Relaxed surfaces of Cu2Sc2O5 (Pna21)

Miller indices refer to the conventional cell with roughly a = 10.5 Å, b = 3.2 Å, c = 12.0 Å. A slab's termination, or an adsorbate's site, needn't be the most stable one. Unless it was free, the lattice is the bulk crystal's, which may come from another functional.

A (110) slab (32 Cu, 80 O and 32 Sc atoms), relaxed in r2SCAN:
144
Lattice="10.9233 0 0 0 12.0158 0 0 0 27.903" pbc="T T F"
O 7.907 8.985 7.583
O 9.192 0.522 7.901
Cu 8.657 10.709 7.879
Sc 9.075 7.464 8.099
O 9.909 5.424 8.173
O 10.392 10.164 8.408
O 4.923 7.666 8.503
Sc 10.703 3.357 8.565
Sc 6.204 9.152 8.744
Cu 10.896 12.011 8.717
Cu 5.652 5.966 8.849
O 0.786 1.746 8.881
O 6.389 4.235 8.99
Cu 8.185 4.765 8.953
O 7.565 6.64 9.043
O 6.912 11.314 8.98
Sc 7.879 1.264 9.201
O 2.054 8.905 9.392
O 8.979 3.028 9.479
O 3.922 5.293 9.519
Sc 3.265 7.338 9.646
Cu 2.795 10.656 9.682
Cu 5.237 11.989 9.72
O 3.449 0.441 9.809
Cu 10.89 6.017 9.83
O 4.654 10.1 9.786
O 9.938 7.721 9.858
Sc 4.886 3.518 10.118
Sc 0.255 9.435 10.147
O 6.042 1.723 10.22
O 0.455 4.17 10.211
O 1.046 11.375 10.26
Sc 1.883 1.308 10.642
O 6.991 8.972 10.614
Cu 7.925 10.693 10.591
O 1.556 6.513 10.768
O 8.427 0.555 10.972
Sc 8.159 7.316 11.045
Cu 2.16 4.701 11.055
O 3.058 2.983 11.156
O 8.953 5.36 11.41
Sc 9.839 3.361 11.526
O 3.965 7.71 11.534
O 9.518 10.172 11.499
Sc 5.156 9.419 11.707
Cu 10.072 12.011 11.84
O 0.067 1.72 11.913
O 5.421 4.141 11.976
Cu 4.775 6.006 12.03
Cu 7.259 4.695 12.115
O 6.61 6.541 12.147
O 5.959 11.376 12.148
Sc 6.82 1.352 12.185
O 0.971 8.991 12.265
O 8.068 2.975 12.568
Sc 2.122 7.329 12.623
O 2.427 0.556 12.694
O 3.076 5.337 12.671
Cu 1.799 10.708 12.717
Cu 4.253 0.019 12.835
O 8.971 7.723 12.925
O 3.634 10.166 12.902
Cu 9.925 6.012 12.977
Sc 3.81 3.339 13.126
O 10.445 4.153 13.325
Sc 10.14 9.388 13.324
O 5.088 1.72 13.362
O 0.102 11.366 13.416
O 6.016 8.995 13.621
Cu 6.958 10.713 13.67
Sc 0.898 1.337 13.821
O 0.598 6.562 13.882
O 7.483 0.554 14.02
Sc 7.183 7.345 14.081
Cu 1.123 4.705 14.233
O 2.065 2.987 14.282
O 7.98 5.359 14.486
O 2.994 7.728 14.541
Sc 8.864 3.38 14.579
O 8.559 10.161 14.577
Sc 4.272 9.348 14.776
Cu 9.079 0.004 14.926
O 10.033 1.715 14.978
O 4.447 4.158 15.001
Cu 3.828 6.027 15.067
Cu 6.283 4.7 15.186
O 5.654 6.564 15.209
O 5.005 11.345 15.232
Sc 5.959 1.322 15.28
O 0.013 8.983 15.335
O 7.11 2.984 15.637
Sc 1.261 7.36 15.717
O 1.471 0.533 15.755
O 2.123 5.368 15.754
Cu 0.822 10.703 15.787
O 2.661 10.149 15.927
Cu 3.306 12.014 15.872
O 8.015 7.729 15.989
Cu 8.932 6.004 16.063
Sc 2.925 3.411 16.196
O 4.116 1.702 16.368
O 9.486 4.165 16.403
Sc 9.165 9.369 16.377
O 10.051 11.368 16.492
O 5.023 8.991 16.747
Cu 5.921 10.709 16.848
Sc 10.846 1.308 16.858
O 10.577 6.563 16.931
O 6.525 0.505 17.134
O 1.091 2.964 17.289
Cu 0.156 4.686 17.311
Sc 6.198 7.316 17.26
O 7.035 5.367 17.642
O 2.04 7.731 17.682
O 7.626 10.178 17.691
Sc 7.827 3.427 17.756
Sc 3.195 9.526 17.785
O 9.066 1.714 18.045
Cu 8.114 0.009 18.072
O 3.427 4.093 18.116
O 4.632 6.449 18.095
Cu 5.287 4.649 18.221
Cu 2.845 5.981 18.183
Sc 4.816 1.33 18.256
O 10.025 9.037 18.423
O 4.159 11.301 18.383
O 6.027 2.898 18.51
Sc 0.203 7.272 18.701
O 0.516 0.632 18.859
O 1.169 5.307 18.922
O 1.692 10.243 18.912
Cu 10.82 10.773 18.949
O 7.295 7.754 19.021
Cu 2.429 11.974 19.053
Sc 1.878 3.145 19.158
Cu 8.109 6.004 19.185
Sc 8.302 9.365 19.338
O 3.158 1.658 19.399
O 8.612 4.157 19.495
O 9.095 11.432 19.729
Sc 9.93 1.456 19.804
Cu 10.347 4.702 20.023
O 9.812 6.531 20.001
O 0.175 2.978 20.319

A (001) slab (8 Cu, 20 O and 8 Sc atoms), relaxed in r2SCAN with the first 16 atoms held:
36
Lattice="3.2166 0 0 0 10.439 0 0 0 25.6526" pbc="T T F"
Cu 0.501 0.1 10.482
Cu 1.107 5.319 10.482
O 0.931 1.891 11.024
O 0.677 7.111 11.024
Sc 2.518 3.022 11.803
Sc 2.307 8.242 11.803
O 0.878 4.385 12.195
O 0.73 9.605 12.195
O 2.526 1.778 13.458
O 2.299 6.997 13.458
Sc 0.909 0.414 13.844
Sc 0.699 5.634 13.844
O 2.304 4.507 14.632
O 2.521 9.726 14.632
Cu 2.737 2.716 15.171
Cu 2.087 7.935 15.171
O 0.991 3.542 7.489
O 0.617 8.761 7.489
Sc 2.6 4.652 7.989
Sc 2.224 9.872 7.989
O 0.598 0.751 8.594
O 1.01 5.97 8.594
Cu 1.149 2.482 9.121
Cu 0.46 7.701 9.121
O 2.317 3.907 9.86
O 2.508 9.126 9.86
O 0.713 1.293 15.791
O 0.896 6.512 15.791
Cu 2.074 5.093 16.531
Cu 2.751 10.313 16.531
O 2.624 3.361 17.058
O 2.201 8.581 17.058
Sc 0.997 2.042 17.662
Sc 0.611 7.261 17.662
O 2.604 0.933 18.164
O 2.221 6.153 18.164

A (101) slab (16 Cu, 40 O and 16 Sc atoms), relaxed in r2SCAN with the first 33 atoms held:
72
Lattice="3.2166 0 0 0 15.917 0 0 0 30.6047" pbc="T T F"
Cu 0.479 10.594 11.865
Cu 2.737 2.774 12.025
O 0.677 8.787 12.624
O 2.487 15.168 12.593
Sc 2.308 13.105 12.733
O 2.304 4.356 13.024
Sc 0.909 0.441 13.366
Sc 0.699 5.689 13.358
O 2.541 11.024 13.365
O 2.539 1.771 13.708
Sc 2.307 8.941 13.988
O 2.299 6.875 14.134
O 0.695 13.249 14.1
Cu 2.109 3.355 14.705
Cu 0.501 11.445 14.856
O 0.933 4.772 15.33
O 0.73 9.539 15.274
O 0.918 0.008 15.39
Cu 1.129 14.017 15.806
Cu 2.087 6.197 15.965
O 2.338 2.675 16.534
O 0.931 12.21 16.564
Sc 2.517 0.611 16.673
O 2.521 7.779 16.964
Sc 0.699 3.864 17.306
Sc 0.909 9.113 17.298
O 2.284 14.447 17.305
O 2.286 5.194 17.648
Sc 2.518 12.364 17.928
O 0.913 0.755 18.04
O 2.526 10.298 18.074
Cu 2.716 6.779 18.645
Cu 1.107 14.868 18.796
O 0.871 9.002 7.657
O 0.725 14.255 7.709
Cu 0.928 7.233 8.142
Cu 2.317 15.043 8.091
O 0.859 5.446 8.678
Sc 2.484 9.725 8.714
O 2.371 11.724 8.791
O 2.545 1.002 8.975
Sc 0.746 12.84 9.342
O 2.304 7.598 9.483
Sc 0.934 2.174 9.555
O 2.295 14.234 9.891
Sc 2.478 5.5 9.955
O 2.535 3.421 10.189
O 0.947 9.763 10.246
Cu 2.767 15.804 10.73
Cu 1.092 8.001 10.927
O 0.687 1.332 11.376
O 0.86 6.135 11.356
O 0.695 12.477 11.473
O 0.897 12.898 19.241
O 0.657 3.371 19.28
O 0.571 8.218 19.47
Cu 0.461 1.485 19.746
Cu 2.874 9.827 19.924
O 2.343 6.021 20.364
O 0.63 15.593 20.472
Sc 2.274 3.978 20.638
O 2.445 1.919 21.185
O 2.394 11.178 21.218
Sc 0.721 7.042 21.279
Sc 0.755 12.73 21.265
O 0.684 4.154 21.93
O 2.344 13.707 21.976
Sc 2.278 15.784 21.977
Cu 2.325 9.582 22.118
O 2.325 7.816 22.325
Cu 0.603 2.362 22.526
O 0.676 0.577 23.03

A (203) slab (32 Cu, 80 O and 32 Sc atoms), relaxed in r2SCAN with the first 64 atoms held:
144
Lattice="3.2166 0 0 0 39.4748 0 0 0 28.7712" pbc="T T F"
Sc 0.699 12.393 11.734
Sc 0.909 32.13 11.734
O 0.73 1.951 11.789
Sc 2.517 9.078 11.764
O 2.286 13.764 11.805
O 0.878 21.688 11.789
Sc 2.308 28.816 11.764
O 2.539 33.501 11.805
O 0.931 4.826 12.519
Cu 2.716 15.516 12.465
O 0.677 24.563 12.519
Cu 2.109 35.253 12.465
O 2.284 7.165 12.799
O 0.675 17.029 12.795
O 2.541 26.903 12.799
O 0.933 36.766 12.795
O 0.913 9.493 13.075
Cu 2.737 18.552 13.133
O 0.695 29.23 13.075
Cu 2.087 38.289 13.133
O 2.521 0.564 13.796
Sc 2.518 5.249 13.825
O 0.691 12.373 13.805
O 2.304 20.301 13.796
Sc 2.307 24.986 13.825
O 0.918 32.11 13.805
Sc 0.909 1.937 13.857
Sc 0.699 21.674 13.857
Cu 1.107 7.875 14.175
Cu 0.501 27.613 14.175
O 2.526 3.254 14.381
O 2.487 15.213 14.393
O 2.299 22.991 14.381
O 2.338 34.951 14.393
Cu 0.479 10.586 14.593
Cu 1.129 30.323 14.593
Sc 2.308 13.219 14.941
Sc 0.909 16.534 14.912
Sc 2.517 32.957 14.941
Sc 0.699 36.271 14.912
O 0.878 6.092 14.966
O 2.539 17.905 14.982
O 0.73 25.829 14.966
O 2.286 37.642 14.982
Cu 2.109 19.656 15.643
Cu 2.716 39.394 15.643
O 0.677 8.967 15.696
O 0.931 28.704 15.696
O 0.675 1.432 15.973
O 2.541 11.306 15.977
O 0.933 21.17 15.973
O 2.284 31.044 15.977
Cu 2.737 2.955 16.31
O 0.695 13.633 16.253
Cu 2.087 22.693 16.31
O 0.913 33.371 16.253
O 2.304 4.704 16.974
Sc 0.699 6.078 17.034
Sc 2.307 9.39 17.003
O 0.918 16.513 16.983
O 2.521 24.442 16.974
Sc 0.909 25.815 17.034
Sc 2.518 29.127 17.003
O 0.691 36.251 16.983
O 0.694 4.134 7.596
O 0.915 23.872 7.596
O 2.369 7.069 8.146
O 2.456 26.806 8.146
Cu 0.643 2.482 8.409
Cu 0.965 22.219 8.409
Sc 2.296 5.067 8.492
Sc 2.528 24.805 8.492
Sc 0.783 8.286 8.611
O 2.412 9.697 8.59
Sc 0.825 28.023 8.611
O 2.413 29.435 8.59
O 0.725 0.797 9.278
Cu 1.944 11.285 9.305
O 0.883 20.535 9.278
Cu 2.881 31.023 9.305
O 1.032 12.887 9.617
O 0.576 32.624 9.617
O 2.467 3.073 9.661
O 2.358 22.811 9.661
O 0.638 5.374 9.963
Cu 1.981 14.4 9.99
O 0.97 25.112 9.963
Cu 2.844 34.137 9.99
O 2.512 16.185 10.434
O 2.313 35.922 10.434
Sc 2.326 1.13 10.5
Sc 2.499 20.867 10.5
O 0.888 8.259 10.654
O 0.72 27.996 10.654
Sc 0.905 17.52 10.831
Sc 0.704 37.258 10.831
Cu 0.502 3.745 10.989
Cu 1.107 23.483 10.989
O 2.349 11.098 11.228
O 2.511 18.801 11.18
O 2.476 30.835 11.228
O 2.313 38.538 11.18
Cu 1.143 6.448 11.408
Cu 0.465 26.185 11.408
Cu 0.471 12.017 17.365
Cu 1.138 31.754 17.365
O 2.313 7.37 17.541
O 2.512 27.107 17.541
O 2.359 19.402 17.593
O 2.466 39.14 17.593
Cu 1.119 14.718 17.781
Cu 0.489 34.455 17.781
Sc 0.871 0.946 17.941
Sc 0.737 20.683 17.941
O 0.711 10.204 18.118
O 0.897 29.941 18.118
O 2.486 2.279 18.337
Sc 2.487 17.338 18.27
O 2.339 22.016 18.337
Sc 2.338 37.076 18.27
Cu 1.969 4.065 18.78
O 0.961 13.095 18.811
Cu 2.856 23.803 18.78
O 0.647 32.833 18.811
O 2.352 15.396 19.12
O 2.473 35.134 19.12
O 1.025 5.581 19.151
O 0.583 25.318 19.151
Cu 1.938 7.18 19.469
O 0.867 17.666 19.492
Cu 2.887 26.917 19.469
O 0.741 37.404 19.492
O 2.405 8.766 20.189
Sc 0.799 10.175 20.162
O 2.42 28.503 20.189
Sc 0.81 29.913 20.162
Sc 2.516 13.396 20.283
Sc 2.309 33.134 20.283
Cu 0.946 15.981 20.36
Cu 0.662 35.718 20.36
O 2.431 11.395 20.626
O 2.394 31.133 20.626
O 0.903 14.331 21.178
O 0.705 34.068 21.178

A (201) slab (24 Cu, 60 O and 24 Sc atoms), relaxed in r2SCAN with the first 40 atoms held:
108
Lattice="3.2166 0 0 0 26.2009 0 0 0 29.1369" pbc="T T F"
O 2.539 11.847 12.112
O 2.286 24.947 12.112
O 2.521 1.417 12.237
O 2.304 14.517 12.237
Sc 0.909 2.589 12.957
Cu 1.129 7.715 13.008
Sc 0.699 15.689 12.957
Cu 0.479 20.815 13.008
O 0.931 5.764 13.188
O 0.918 9.66 13.186
O 0.677 18.864 13.188
O 0.691 22.76 13.186
Cu 2.109 13.058 13.54
Cu 2.716 26.158 13.54
O 2.526 3.486 14.054
O 2.299 16.586 14.054
Sc 2.518 5.5 14.536
Sc 2.307 18.6 14.536
O 0.675 1.121 14.562
O 2.284 7.674 14.568
Sc 2.517 9.849 14.591
O 0.933 14.221 14.562
O 2.541 20.774 14.568
Sc 2.308 22.949 14.591
O 2.338 11.859 15.079
O 2.487 24.959 15.079
Cu 2.737 2.289 15.596
Cu 2.087 15.389 15.596
O 0.878 5.684 15.942
O 0.913 9.575 15.938
O 0.73 18.784 15.942
O 0.695 22.675 15.938
Cu 1.107 7.627 16.116
Cu 0.501 20.727 16.116
Sc 0.699 12.761 16.173
Sc 0.909 25.862 16.173
O 2.539 0.826 16.9
O 2.286 13.926 16.9
O 2.304 3.496 17.025
O 2.521 16.597 17.025
O 2.508 12.509 7.519
O 2.316 25.61 7.519
Sc 0.7 0.427 8.274
Sc 0.909 13.527 8.274
O 0.746 3.772 8.415
Cu 0.662 5.634 8.402
O 0.862 16.872 8.415
Cu 0.946 18.734 8.402
O 0.746 7.496 8.468
O 0.862 20.596 8.468
Cu 2.57 11.155 8.803
Cu 2.255 24.255 8.803
O 2.305 1.412 9.298
O 2.52 14.512 9.298
Sc 2.347 3.46 9.674
Sc 2.35 7.772 9.707
Sc 2.478 16.561 9.674
Sc 2.475 20.872 9.707
O 2.517 5.609 9.829
O 0.741 12.168 9.799
O 2.308 18.71 9.829
O 0.867 25.268 9.799
O 2.464 9.861 10.171
O 2.361 22.962 10.171
Cu 2.09 0.229 10.836
Cu 2.735 13.329 10.836
O 0.765 3.622 11.184
O 0.706 7.547 11.169
O 0.844 16.723 11.184
O 0.902 20.647 11.169
Cu 0.54 5.568 11.328
Cu 1.068 18.668 11.328
Sc 0.896 10.631 11.404
Sc 0.713 23.731 11.404
Sc 0.71 4.716 17.724
Sc 0.898 17.817 17.724
Cu 0.463 9.773 17.786
Cu 1.145 22.873 17.786
O 0.613 7.791 17.941
O 0.671 11.72 17.941
O 0.995 20.891 17.941
O 0.937 24.821 17.941
Cu 2.128 2.017 18.303
Cu 2.697 15.118 18.303
O 2.318 5.487 18.953
O 2.507 18.587 18.953
O 0.894 3.176 19.331
O 2.446 9.737 19.289
O 0.714 16.277 19.331
O 2.378 22.837 19.289
Sc 2.259 7.574 19.407
Sc 2.3 11.889 19.45
Sc 2.566 20.675 19.407
Sc 2.525 24.989 19.45
O 2.373 0.835 19.841
O 2.452 13.935 19.841
Cu 2.264 4.201 20.33
Cu 2.561 17.302 20.33
O 0.659 7.843 20.646
O 0.949 20.944 20.646
Cu 0.598 9.706 20.712
O 0.705 11.565 20.705
Cu 1.01 22.806 20.712
O 0.903 24.665 20.705
Sc 0.749 1.827 20.863
Sc 0.859 14.928 20.863
O 2.365 2.848 21.612
O 2.46 15.949 21.612

A (010) slab (32 Cu, 80 O and 32 Sc atoms), relaxed in r2SCAN:
144
Lattice="10.439 0 0 0 12.0158 0 0 0 28.4165" pbc="T T F"
O 7.213 6.507 7.739
O 6.505 11.424 7.736
O 8.557 2.994 7.786
O 5.893 4.145 7.845
Sc 7.295 1.463 7.93
Cu 7.726 4.69 7.852
O 4.535 7.741 7.911
Sc 5.652 9.34 7.902
Cu 5.319 5.985 7.987
Cu 5.116 0.001 9.041
Cu 7.913 10.772 8.998
O 3.833 5.365 9.16
O 8.463 0.645 9.267
Sc 8.145 7.249 9.34
O 7.034 9.012 9.271
O 4.572 10.129 9.298
O 5.974 1.763 9.362
Sc 9.886 3.178 9.379
O 9.151 5.312 9.407
Sc 4.835 3.604 9.496
Sc 3.22 7.36 9.498
O 3.426 0.426 9.638
O 0.69 1.69 9.571
O 1.963 8.916 9.611
O 9.582 10.265 9.627
Cu 2.739 10.661 9.727
Cu 10.302 12.011 9.706
Cu 0.125 5.987 10.618
Cu 7.763 4.709 10.723
O 0.683 4.142 10.829
O 9.614 7.676 10.847
Sc 2.198 1.314 10.931
O 7.122 6.555 10.898
Sc 0.435 9.361 10.901
O 1.299 11.336 10.852
Sc 7.354 1.315 11.013
O 3.456 2.995 11.026
O 8.614 2.982 10.954
Sc 5.658 9.404 11.007
O 5.946 4.176 11.105
O 1.913 6.523 11.064
O 4.431 7.723 11.105
O 6.519 11.367 11.142
Cu 2.513 4.688 11.215
Cu 5.327 6.015 11.343
Cu 5.095 0.009 12.314
Cu 7.965 10.693 12.271
O 8.538 0.547 12.497
Sc 10.084 3.367 12.521
O 3.902 5.334 12.459
Sc 8.32 7.37 12.525
O 7.024 8.981 12.509
O 4.514 10.159 12.523
O 6.028 1.724 12.569
O 3.318 0.55 12.707
O 0.84 1.715 12.656
Sc 4.742 3.341 12.694
O 9.152 5.359 12.716
Sc 2.973 7.319 12.688
O 1.778 8.973 12.695
O 9.737 10.136 12.679
Cu 2.698 10.7 12.882
Cu 10.353 12.005 12.853
Cu 7.732 4.694 13.865
Cu 0.103 6.005 13.937
O 8.665 2.984 14.096
O 0.713 4.154 14.134
O 7.123 6.551 14.061
O 1.298 11.358 14.06
Sc 2.192 1.317 14.237
Sc 7.412 1.317 14.179
O 9.61 7.711 14.159
Sc 0.419 9.381 14.232
Sc 5.639 9.381 14.185
O 3.446 2.984 14.32
O 5.933 4.154 14.283
O 4.391 7.711 14.257
O 1.903 6.551 14.355
O 6.518 11.358 14.357
Cu 5.323 6.005 14.48
Cu 2.512 4.694 14.552
Cu 7.917 10.7 15.534
Cu 5.134 12.005 15.564
O 8.538 0.55 15.709
Sc 9.962 3.341 15.722
O 3.932 5.359 15.701
Sc 8.192 7.319 15.728
O 6.998 8.973 15.721
O 4.517 10.136 15.738
O 0.809 1.724 15.847
O 6.06 1.715 15.76
O 3.319 0.547 15.92
Sc 4.865 3.367 15.895
Sc 3.1 7.37 15.892
O 1.804 8.981 15.907
O 9.734 10.159 15.894
O 9.122 5.334 15.958
Cu 10.314 0.009 16.103
Cu 2.746 10.693 16.146
Cu 0.108 6.015 17.074
Cu 7.733 4.688 17.201
O 0.727 4.176 17.311
O 9.651 7.723 17.312
O 1.3 11.367 17.275
Sc 2.135 1.315 17.404
O 8.675 2.995 17.391
O 7.133 6.523 17.353
Sc 0.439 9.404 17.409
Sc 7.418 1.314 17.486
O 3.394 2.982 17.462
O 1.902 6.555 17.519
Sc 5.654 9.361 17.516
O 5.903 4.142 17.588
O 4.395 7.676 17.569
O 6.519 11.336 17.565
Cu 2.543 4.709 17.694
Cu 5.344 5.987 17.798
Cu 7.958 10.661 18.689
Cu 5.082 12.011 18.71
O 8.646 0.426 18.779
O 5.91 1.69 18.846
O 7.182 8.916 18.805
O 4.363 10.265 18.789
Sc 10.055 3.604 18.921
Sc 8.44 7.36 18.919
Sc 4.666 3.178 19.037
O 3.932 5.312 19.009
O 3.244 0.645 19.15
O 0.755 1.763 19.055
Sc 2.925 7.249 19.076
O 1.815 9.012 19.146
O 9.791 10.129 19.119
O 9.053 5.365 19.256
Cu 10.335 0.001 19.375
Cu 2.693 10.772 19.419
Cu 0.1 5.985 20.43
Sc 2.075 1.463 20.486
O 9.754 7.741 20.505
Sc 0.433 9.34 20.514
O 3.338 2.994 20.63
O 0.674 4.145 20.571
Cu 2.507 4.69 20.564
O 1.993 6.507 20.677
O 1.286 11.424 20.68
